Relaxed structures: P63mc InN(11-20) on F-43m BP(111)B

2 cells of InN(11-20) on 8 of BP(111)B, with [1-100] along [10-1]; the film is strained by +4.4% and −3.1% in the plane and −0.7% along its normal. The learned potential PET-MAD placed the film on the substrate, for up to three pairs of terminations. DFT then relaxed up to 6 Å on each side of the interface, with the rest of the substrate held and the rest of the film rigid, and the same atoms of each slab alone.

The strained slab of P63mc InN(11-20) alone (52 In and 52 N atoms), relaxed in r2SCAN+rVV10:
104
Lattice="6.4021 0 0 0 11.0887 0 0 0 34.56" pbc="T T F"
N 2.731 2.657 6.725
N 0.591 5.429 6.725
N 2.731 8.201 6.725
N 0.591 10.973 6.725
In 0.791 1.93 6.951
In 2.531 4.702 6.951
In 0.791 7.475 6.951
In 2.531 10.247 6.951
In 3.825 2.041 8.452
N 5.897 2.655 8.499
In 5.899 4.813 8.452
N 3.827 5.427 8.499
In 3.825 7.585 8.452
N 5.897 8.199 8.499
In 5.899 10.357 8.452
N 3.827 10.972 8.499
N 2.709 2.644 10.249
N 0.613 5.415 10.25
N 2.709 8.188 10.249
N 0.613 10.96 10.25
In 0.618 2.037 10.27
In 2.704 4.81 10.271
In 0.618 7.581 10.27
In 2.704 10.354 10.271
In 3.811 2.045 12.006
N 5.902 2.653 12.006
In 5.911 4.816 12.006
N 3.823 5.426 12.007
In 3.811 7.589 12.006
N 5.902 8.197 12.006
In 5.911 10.36 12.006
N 3.823 10.97 12.007
In 0.61 2.045 13.764
N 2.701 2.653 13.764
In 2.71 4.816 13.764
N 0.622 5.426 13.765
In 0.61 7.589 13.764
N 2.701 8.197 13.764
In 2.71 10.36 13.764
N 0.622 10.97 13.765
In 3.811 2.045 15.521
N 5.902 2.653 15.522
In 5.911 4.816 15.522
N 3.823 5.426 15.522
In 3.811 7.589 15.521
N 5.902 8.197 15.522
In 5.911 10.36 15.522
N 3.823 10.97 15.522
In 0.61 2.045 17.279
N 2.701 2.653 17.28
In 2.71 4.816 17.28
N 0.622 5.426 17.28
In 0.61 7.589 17.279
N 2.701 8.197 17.28
In 2.71 10.36 17.28
N 0.622 10.97 17.28
In 3.811 2.045 19.037
N 5.902 2.653 19.037
In 5.911 4.816 19.038
N 3.823 5.426 19.038
In 3.811 7.589 19.037
N 5.902 8.197 19.037
In 5.911 10.36 19.038
N 3.823 10.97 19.038
In 0.61 2.045 20.795
N 2.701 2.653 20.795
In 2.71 4.816 20.796
N 0.622 5.426 20.796
In 0.61 7.589 20.795
N 2.701 8.197 20.795
In 2.71 10.36 20.796
N 0.622 10.97 20.796
In 3.811 2.045 22.553
N 5.902 2.653 22.553
In 5.911 4.816 22.553
N 3.823 5.426 22.554
In 3.811 7.589 22.553
N 5.902 8.197 22.553
In 5.911 10.36 22.553
N 3.823 10.97 22.554
In 0.618 2.035 24.277
N 2.709 2.643 24.319
In 2.704 4.807 24.278
N 0.613 5.414 24.319
In 0.618 7.579 24.277
N 2.709 8.187 24.319
In 2.704 10.351 24.278
N 0.613 10.959 24.319
In 3.831 2.038 26.111
N 5.902 2.653 26.061
In 5.893 4.81 26.11
N 3.821 5.425 26.062
In 3.831 7.583 26.111
N 5.902 8.197 26.061
In 5.893 10.354 26.11
N 3.821 10.97 26.062
In 0.809 1.921 27.581
In 2.513 4.695 27.584
In 0.809 7.466 27.581
In 2.513 10.239 27.584
N 2.735 2.662 27.837
N 0.585 5.433 27.838
N 2.735 8.206 27.837
N 0.585 10.977 27.838

The interface (72 B, 52 In, 52 N and 72 P atoms), relaxed in r2SCAN+rVV10:
248
Lattice="6.4021 0 0 0 11.0887 0 0 0 60.48" pbc="T T F"
P 1.602 4.63 7.232
P 4.803 10.175 7.232
B 4.812 0.741 8.604
B 0.168 3.811 8.605
B 3.041 3.795 8.606
B 1.611 6.285 8.604
B 6.242 9.34 8.606
B 3.369 9.355 8.605
B 1.608 0.942 8.884
B 4.809 6.486 8.884
P 3.224 1.863 9.088
P 6.396 1.873 9.09
P 4.806 4.618 9.082
P 0.023 7.407 9.088
P 3.195 7.417 9.09
P 1.604 10.162 9.082
P 1.609 4.624 9.603
P 4.81 10.168 9.603
B 6.396 1.842 11.193
B 3.206 1.867 11.191
B 4.808 4.613 11.177
B 0.005 7.411 11.191
B 3.195 7.386 11.193
B 1.607 10.157 11.177
B 1.591 4.623 11.46
B 4.792 10.168 11.46
P 3.176 0.03 11.895
P 1.596 2.757 11.902
P 4.804 2.775 11.853
P 3.227 5.539 11.896
P 6.377 5.574 11.895
P 1.603 8.319 11.853
P 4.797 8.302 11.902
P 0.026 11.084 11.896
B 0 0 13.852
B 3.201 0 13.852
B 1.601 2.772 13.852
B 4.802 2.772 13.852
B 0 5.544 13.852
B 3.201 5.544 13.852
B 1.601 8.316 13.852
B 4.802 8.316 13.852
P 1.601 0.924 14.506
P 4.802 0.924 14.506
P 0 3.696 14.506
P 3.201 3.696 14.506
P 1.601 6.468 14.506
P 4.802 6.468 14.506
P 0 9.241 14.506
P 3.201 9.241 14.506
B 1.601 0.924 16.466
B 4.802 0.924 16.466
B 0 3.696 16.466
B 3.201 3.696 16.466
B 1.601 6.468 16.466
B 4.802 6.468 16.466
B 0 9.241 16.466
B 3.201 9.241 16.466
P 0 1.848 17.119
P 3.201 1.848 17.119
P 1.601 4.62 17.119
P 4.802 4.62 17.119
P 0 7.393 17.119
P 3.201 7.393 17.119
P 1.601 10.165 17.119
P 4.802 10.165 17.119
B 0 1.848 19.079
B 3.201 1.848 19.079
B 1.601 4.62 19.079
B 4.802 4.62 19.079
B 0 7.393 19.079
B 3.201 7.393 19.079
B 1.601 10.165 19.079
B 4.802 10.165 19.079
P 0 0 19.733
P 3.201 0 19.733
P 1.601 2.772 19.733
P 4.802 2.772 19.733
P 0 5.544 19.733
P 3.201 5.544 19.733
P 1.601 8.316 19.733
P 4.802 8.316 19.733
B 0 0 21.693
B 3.201 0 21.693
B 1.601 2.772 21.693
B 4.802 2.772 21.693
B 0 5.544 21.693
B 3.201 5.544 21.693
B 1.601 8.316 21.693
B 4.802 8.316 21.693
P 1.601 0.924 22.346
P 4.802 0.924 22.346
P 0 3.696 22.346
P 3.201 3.696 22.346
P 1.601 6.468 22.346
P 4.802 6.468 22.346
P 0 9.241 22.346
P 3.201 9.241 22.346
B 1.601 0.924 24.307
B 4.802 0.924 24.307
B 0 3.696 24.307
B 3.201 3.696 24.307
B 1.601 6.468 24.307
B 4.802 6.468 24.307
B 0 9.241 24.307
B 3.201 9.241 24.307
P 0 1.848 24.96
P 3.201 1.848 24.96
P 1.601 4.62 24.96
P 4.802 4.62 24.96
P 0 7.393 24.96
P 3.201 7.393 24.96
P 1.601 10.165 24.96
P 4.802 10.165 24.96
B 6.397 7.387 26.814
B 3.194 1.865 26.911
B 1.587 4.623 26.944
B 4.796 4.615 26.949
B 1.605 10.15 26.943
B 4.82 10.163 26.948
B 0.014 1.847 26.953
B 3.206 7.385 26.958
P 3.207 0.006 27.581
P 4.808 2.761 27.606
P 3.182 5.532 27.592
P 6.391 5.584 27.552
P 1.563 8.274 27.553
P 4.848 8.3 27.571
P 0.025 11.085 27.601
P 1.601 2.79 27.655
B 6.371 6.192 29.4
B 0.974 7.926 29.368
B 5.425 7.974 29.41
B 3.261 0.346 29.454
B 4.68 2.624 29.519
B 3.187 5.505 29.537
B 1.792 2.7 29.637
B 0.071 11.056 29.556
P 1.627 0.887 30.3
P 4.903 0.894 30.262
P 3.359 3.696 30.318
P 1.592 6.384 30.335
P 4.711 6.452 30.28
P 0.023 9.288 30.37
In 1.018 3.243 31.919
N 1.637 0.984 31.998
N 3.302 3.837 32.019
N 1.602 6.564 32.036
In 3.697 0.217 32.389
In 1.526 8.777 32.364
N 3.536 9.232 32.358
In 3.663 5.986 32.482
In 4.577 3.159 33.843
In 0.417 0.406 33.893
N 0.279 3.759 33.857
In 0.413 5.905 33.912
N 4.762 1.047 34.021
In 4.699 8.717 34.034
N 0.354 9.346 34.048
N 4.786 6.553 34.125
N 1.515 1.021 35.637
N 3.554 3.757 35.645
N 1.525 6.546 35.637
In 1.451 3.176 35.663
In 1.525 8.726 35.75
In 3.605 0.422 35.758
In 3.591 5.908 35.805
N 3.584 9.356 35.766
In 0.418 0.415 37.467
N 4.732 1.025 37.467
In 4.72 3.188 37.466
N 0.41 3.796 37.466
In 0.418 5.959 37.467
N 4.732 6.569 37.467
In 4.72 8.732 37.466
N 0.41 9.34 37.466
In 3.62 0.415 39.224
N 1.531 1.025 39.225
In 1.519 3.188 39.224
N 3.611 3.796 39.224
In 3.62 5.959 39.224
N 1.531 6.569 39.225
In 1.519 8.732 39.224
N 3.611 9.34 39.224
In 0.418 0.415 40.982
N 4.732 1.025 40.983
In 4.72 3.188 40.982
N 0.41 3.796 40.982
In 0.418 5.959 40.982
N 4.732 6.569 40.983
In 4.72 8.732 40.982
N 0.41 9.34 40.982
In 3.62 0.415 42.74
N 1.531 1.025 42.74
In 1.519 3.188 42.739
N 3.611 3.796 42.74
In 3.62 5.959 42.74
N 1.531 6.569 42.74
In 1.519 8.732 42.739
N 3.611 9.34 42.74
In 0.418 0.415 44.498
N 4.732 1.025 44.498
In 4.72 3.188 44.497
N 0.41 3.796 44.498
In 0.418 5.959 44.498
N 4.732 6.569 44.498
In 4.72 8.732 44.497
N 0.41 9.34 44.498
In 3.62 0.415 46.256
N 1.531 1.025 46.256
In 1.519 3.188 46.255
N 3.611 3.796 46.255
In 3.62 5.959 46.256
N 1.531 6.569 46.256
In 1.519 8.732 46.255
N 3.611 9.34 46.255
In 0.419 0.415 48.014
N 4.732 1.025 48.014
In 4.72 3.188 48.013
N 0.41 3.796 48.013
In 0.419 5.959 48.014
N 4.732 6.569 48.014
In 4.72 8.732 48.013
N 0.41 9.34 48.013
In 3.613 0.406 49.738
In 1.528 3.178 49.737
In 3.613 5.95 49.738
In 1.528 8.722 49.737
N 1.522 1.013 49.779
N 3.618 3.786 49.779
N 1.522 6.557 49.779
N 3.618 9.33 49.779
N 4.731 1.024 51.522
N 0.409 3.796 51.521
N 4.731 6.569 51.522
N 0.409 9.34 51.521
In 0.4 0.408 51.57
In 4.74 3.182 51.571
In 0.4 5.953 51.57
In 4.74 8.726 51.571
In 3.422 0.294 53.044
In 1.718 3.065 53.041
In 3.422 5.838 53.044
In 1.718 8.609 53.041
N 1.494 1.032 53.298
N 3.645 3.805 53.297
N 1.494 6.576 53.298
N 3.645 9.35 53.297
